Relaxed structures from a DFT study of one K atom on free-standing monolayer 1H-WSe2 with two Se vacancies, one in each face and as close as they can be

They can include metastable forms and reference structures, such as a clean host or a free molecule. Learned potentials proposed many of the starting structures, and made any amorphous part.

A slab (KSe52W27, net moment 1 μB), relaxed in r2SCAN+rVV10:
80
Lattice="14.8463 8.5715 0 -14.8463 8.5715 0 0 0 17" pbc="T T F"
Se -1.606 2.704 5.614
Se 1.6 2.704 5.614
Se -6.601 5.715 5.58
Se -3.288 5.674 5.58
Se -0.003 5.663 5.593
Se 3.283 5.674 5.579
Se 6.595 5.714 5.58
Se 9.913 5.724 5.573
Se -11.648 8.574 5.569
Se -8.277 8.573 5.578
Se -4.946 8.57 5.582
Se -1.651 8.569 5.578
Se 1.645 8.568 5.578
Se 4.941 8.57 5.582
Se 8.271 8.573 5.578
Se 11.643 8.574 5.57
Se -9.913 11.417 5.579
Se -6.598 11.428 5.577
Se 6.592 11.428 5.577
Se 9.908 11.417 5.579
Se -3.277 11.464 5.576
Se -0.003 11.46 5.577
Se 3.271 11.464 5.576
Se 4.928 14.296 5.573
Se -1.574 14.416 5.585
Se 1.569 14.416 5.584
W -0.003 3.734 7.249
W -3.287 3.761 7.245
W 3.281 3.761 7.245
W -11.571 6.694 7.24
W -8.264 6.667 7.24
W -4.939 6.653 7.243
W -1.655 6.651 7.24
W 1.65 6.651 7.24
W 4.934 6.653 7.243
W 8.259 6.667 7.24
W 11.565 6.694 7.24
W -13.363 9.299 7.249
W 13.359 9.3 7.249
W -9.941 9.519 7.242
W -6.61 9.52 7.24
W -3.294 9.543 7.239
W -0.003 9.536 7.238
W 3.289 9.543 7.239
W 6.605 9.52 7.24
W 9.935 9.519 7.242
W -8.253 12.376 7.241
W -4.941 12.393 7.238
W -1.626 12.442 7.237
W 1.621 12.442 7.237
W 4.936 12.393 7.238
W 8.248 12.376 7.241
W -0.002 15.568 7.238
Se -1.623 2.7 8.879
Se 1.618 2.699 8.879
Se -6.605 5.714 8.902
Se -3.29 5.679 8.907
Se -0.003 5.69 8.886
Se 3.284 5.679 8.907
Se 6.599 5.714 8.902
Se 9.913 5.722 8.904
Se -11.639 8.566 8.916
Se -8.275 8.572 8.903
Se -4.946 8.574 8.898
Se -1.651 8.576 8.898
Se 1.646 8.576 8.898
Se 4.941 8.574 8.898
Se 8.269 8.572 8.903
Se 11.634 8.566 8.916
Se -9.905 11.416 8.905
Se -6.595 11.429 8.901
Se 6.589 11.429 8.901
Se 9.899 11.416 8.905
Se -3.276 11.466 8.899
Se -0.003 11.461 8.897
Se 3.271 11.466 8.899
Se 4.928 14.293 8.904
Se -1.574 14.413 8.891
Se 1.569 14.413 8.891
K -0.004 3.761 11.43

A slab (KSe52W27, net moment 1 μB), relaxed in r2SCAN+rVV10:
80
Lattice="14.8463 8.5715 0 -14.8463 8.5715 0 0 0 17" pbc="T T F"
Se -1.615 2.804 5.987
Se 1.571 2.75 6.01
Se -4.938 2.876 6
Se 4.918 2.864 6.006
Se -9.917 5.745 5.997
Se -6.605 5.743 6.002
Se -3.295 5.719 6.001
Se -0.004 5.719 5.997
Se 3.28 5.694 6.004
Se 6.602 5.735 6.005
Se 9.935 5.76 6.003
Se -11.7 8.593 6.01
Se -8.296 8.602 6.004
Se -4.956 8.604 6.006
Se -1.653 8.596 6.003
Se 1.65 8.588 6.002
Se 4.952 8.586 6.006
Se 8.289 8.6 6.003
Se 11.689 8.624 6.015
Se 6.597 11.45 6.002
Se -6.6 11.458 6.005
Se -3.275 11.487 6.003
Se 0 11.465 6
Se 3.284 11.466 6.001
Se -1.553 14.418 6.016
Se 1.6 14.378 5.988
W -1.394 0.939 7.649
W 0.095 15.502 7.65
W 1.353 0.806 7.657
W -6.596 3.833 7.664
W -3.284 3.804 7.663
W -0.023 3.803 7.66
W 3.257 3.777 7.666
W 6.585 3.826 7.666
W -8.268 6.693 7.664
W -4.946 6.688 7.664
W -1.649 6.68 7.664
W 1.641 6.673 7.664
W 4.937 6.671 7.665
W 8.27 6.694 7.664
W 11.606 6.724 7.659
W -9.968 9.54 7.666
W -6.621 9.548 7.665
W 6.616 9.54 7.664
W -3.297 9.567 7.665
W 0 9.551 7.664
W 3.298 9.552 7.664
W 9.952 9.557 7.663
W -4.935 12.423 7.664
W -1.615 12.448 7.664
W 1.631 12.433 7.663
W 4.939 12.411 7.664
W 3.261 15.259 7.661
Se -1.612 2.801 9.329
Se 1.566 2.75 9.313
Se -4.94 2.877 9.327
Se 4.921 2.865 9.326
Se -9.917 5.744 9.328
Se -6.605 5.743 9.325
Se -3.295 5.72 9.326
Se -0.005 5.719 9.328
Se 3.279 5.697 9.325
Se 6.603 5.736 9.324
Se 9.937 5.761 9.321
Se -11.702 8.589 9.313
Se -8.294 8.6 9.325
Se -4.955 8.604 9.323
Se -1.653 8.595 9.325
Se 1.65 8.588 9.325
Se 4.952 8.587 9.323
Se 8.288 8.599 9.325
Se 11.694 8.625 9.301
Se -6.598 11.458 9.324
Se -3.276 11.487 9.325
Se 0.001 11.462 9.327
Se 3.285 11.466 9.326
Se 6.596 11.45 9.325
Se -1.55 14.423 9.302
Se 1.598 14.383 9.329
K -0.02 0.03 11.013

A slab (KSe52W27, net moment 1 μB), relaxed in r2SCAN+rVV10:
80
Lattice="14.8463 8.5715 0 -14.8463 8.5715 0 0 0 17" pbc="T T F"
Se -1.637 2.886 6.335
Se 3.245 5.922 6.308
Se -8.147 8.464 6.313
Se 11.528 8.544 6.335
Se -3.507 11.37 6.308
Se 3.442 11.393 6.313
Se -4.891 2.823 6.418
Se 1.567 3.002 6.366
Se -9.748 5.627 6.354
Se -6.523 5.657 6.387
Se -3.271 5.741 6.384
Se 6.507 5.671 6.393
Se 9.797 5.679 6.425
Se -0.02 5.818 6.425
Se -11.519 8.436 6.405
Se -4.96 8.542 6.403
Se 8.238 8.532 6.384
Se 4.967 8.594 6.403
Se -1.658 8.671 6.393
Se 1.603 8.723 6.397
Se -6.754 11.391 6.397
Se 6.685 11.39 6.387
Se -1.818 14.283 6.367
Se 1.78 14.327 6.405
Se 4.72 2.762 6.496
Se -0.033 11.673 6.496
W -1.894 1.093 8.05
W 2.786 1.657 8.072
W -6.538 3.774 8.062
W -3.235 3.845 8.062
W 6.456 3.773 8.065
W -0.087 3.87 8.063
W 3.128 4.193 8.068
W -11.31 6.528 8.075
W -8.154 6.606 8.068
W -4.921 6.638 8.062
W 8.149 6.639 8.063
W 4.902 6.696 8.063
W 11.451 6.71 8.063
W -1.676 6.764 8.063
W 1.646 6.824 8.064
W -9.698 9.242 8.072
W 9.898 9.448 8.062
W -6.633 9.477 8.065
W -3.349 9.548 8.063
W 6.636 9.512 8.062
W 3.321 9.575 8.065
W -0.04 9.664 8.065
W -5.088 12.303 8.065
W -2.068 12.336 8.068
W 1.993 12.348 8.072
W 5.048 12.328 8.068
W -0.043 13.9 8.073
Se 4.727 2.769 9.641
Se -0.036 11.663 9.641
Se -4.893 2.824 9.705
Se -6.518 5.655 9.74
Se -3.271 5.742 9.739
Se 6.508 5.673 9.732
Se 9.793 5.679 9.703
Se -0.023 5.821 9.703
Se -4.958 8.54 9.722
Se 8.237 8.532 9.739
Se 4.97 8.593 9.722
Se -1.66 8.668 9.732
Se 1.603 8.722 9.731
Se -6.753 11.392 9.731
Se 6.689 11.387 9.74
Se -1.641 2.888 9.786
Se 1.568 3.019 9.781
Se -9.737 5.62 9.788
Se 3.248 5.931 9.822
Se -11.498 8.434 9.755
Se -8.135 8.462 9.823
Se 11.524 8.548 9.786
Se -3.514 11.363 9.822
Se 3.449 11.384 9.823
Se -1.832 14.273 9.782
Se 1.792 14.309 9.755
K 0.112 17.076 10.692

A slab (KSe52W27, net moment 1 μB), relaxed in r2SCAN+rVV10:
80
Lattice="14.8463 8.5715 0 -14.8463 8.5715 0 0 0 17" pbc="T T F"
Se -9.725 5.615 6.747
Se -6.467 5.611 6.745
Se 6.464 5.611 6.745
Se 9.722 5.615 6.748
Se -3.24 5.899 6.662
Se -0.001 5.923 6.732
Se 3.238 5.9 6.661
Se -11.466 8.424 6.749
Se -8.11 8.425 6.66
Se 8.108 8.425 6.66
Se 11.463 8.424 6.749
Se -1.627 8.738 6.748
Se 1.625 8.738 6.747
Se -6.754 11.365 6.746
Se -3.495 11.385 6.662
Se 3.492 11.386 6.662
Se 6.751 11.365 6.746
Se 4.724 2.727 6.846
Se -1.551 2.989 6.754
Se 1.549 2.99 6.754
Se -4.947 8.57 6.756
Se 4.945 8.57 6.755
Se 10.12 11.298 6.846
Se -0.001 11.693 6.849
Se -1.82 14.299 6.754
Se 1.817 14.299 6.755
W -6.451 3.723 8.418
W 6.449 3.723 8.418
W -0.001 4.075 8.43
W -3.143 4.168 8.424
W 3.141 4.168 8.424
W -11.34 6.553 8.432
W -8.089 6.584 8.421
W 8.086 6.584 8.421
W 11.338 6.554 8.432
W -4.885 6.667 8.417
W 4.883 6.668 8.417
W -1.651 6.841 8.421
W 1.648 6.841 8.421
W -9.656 9.211 8.425
W 9.653 9.211 8.425
W -6.626 9.467 8.417
W 6.623 9.467 8.417
W -3.334 9.577 8.417
W 3.332 9.577 8.417
W -0.001 9.698 8.42
W -12.032 10.194 8.435
W 12.029 10.194 8.435
W -5.102 12.285 8.421
W -2.044 12.333 8.427
W 2.041 12.334 8.427
W 5.099 12.286 8.421
W -0.002 13.899 8.441
Se -4.733 2.731 10
Se 4.73 2.731 10
Se -0.001 11.686 10.002
Se -1.562 3.018 10.123
Se 1.561 3.019 10.123
Se -9.71 5.607 10.103
Se -6.463 5.611 10.091
Se 6.461 5.611 10.091
Se 9.708 5.607 10.103
Se -0.001 5.937 10.116
Se -11.434 8.422 10.13
Se 11.431 8.422 10.13
Se -4.948 8.569 10.076
Se 4.945 8.569 10.076
Se -1.63 8.74 10.09
Se 1.627 8.74 10.09
Se -6.756 11.362 10.091
Se 6.753 11.362 10.091
Se -1.845 14.268 10.133
Se 1.842 14.269 10.132
Se -3.244 5.91 10.178
Se 3.242 5.91 10.178
Se -8.098 8.423 10.179
Se 8.096 8.423 10.18
Se -3.504 11.374 10.18
Se 3.501 11.374 10.18
K 0 17.124 10.34
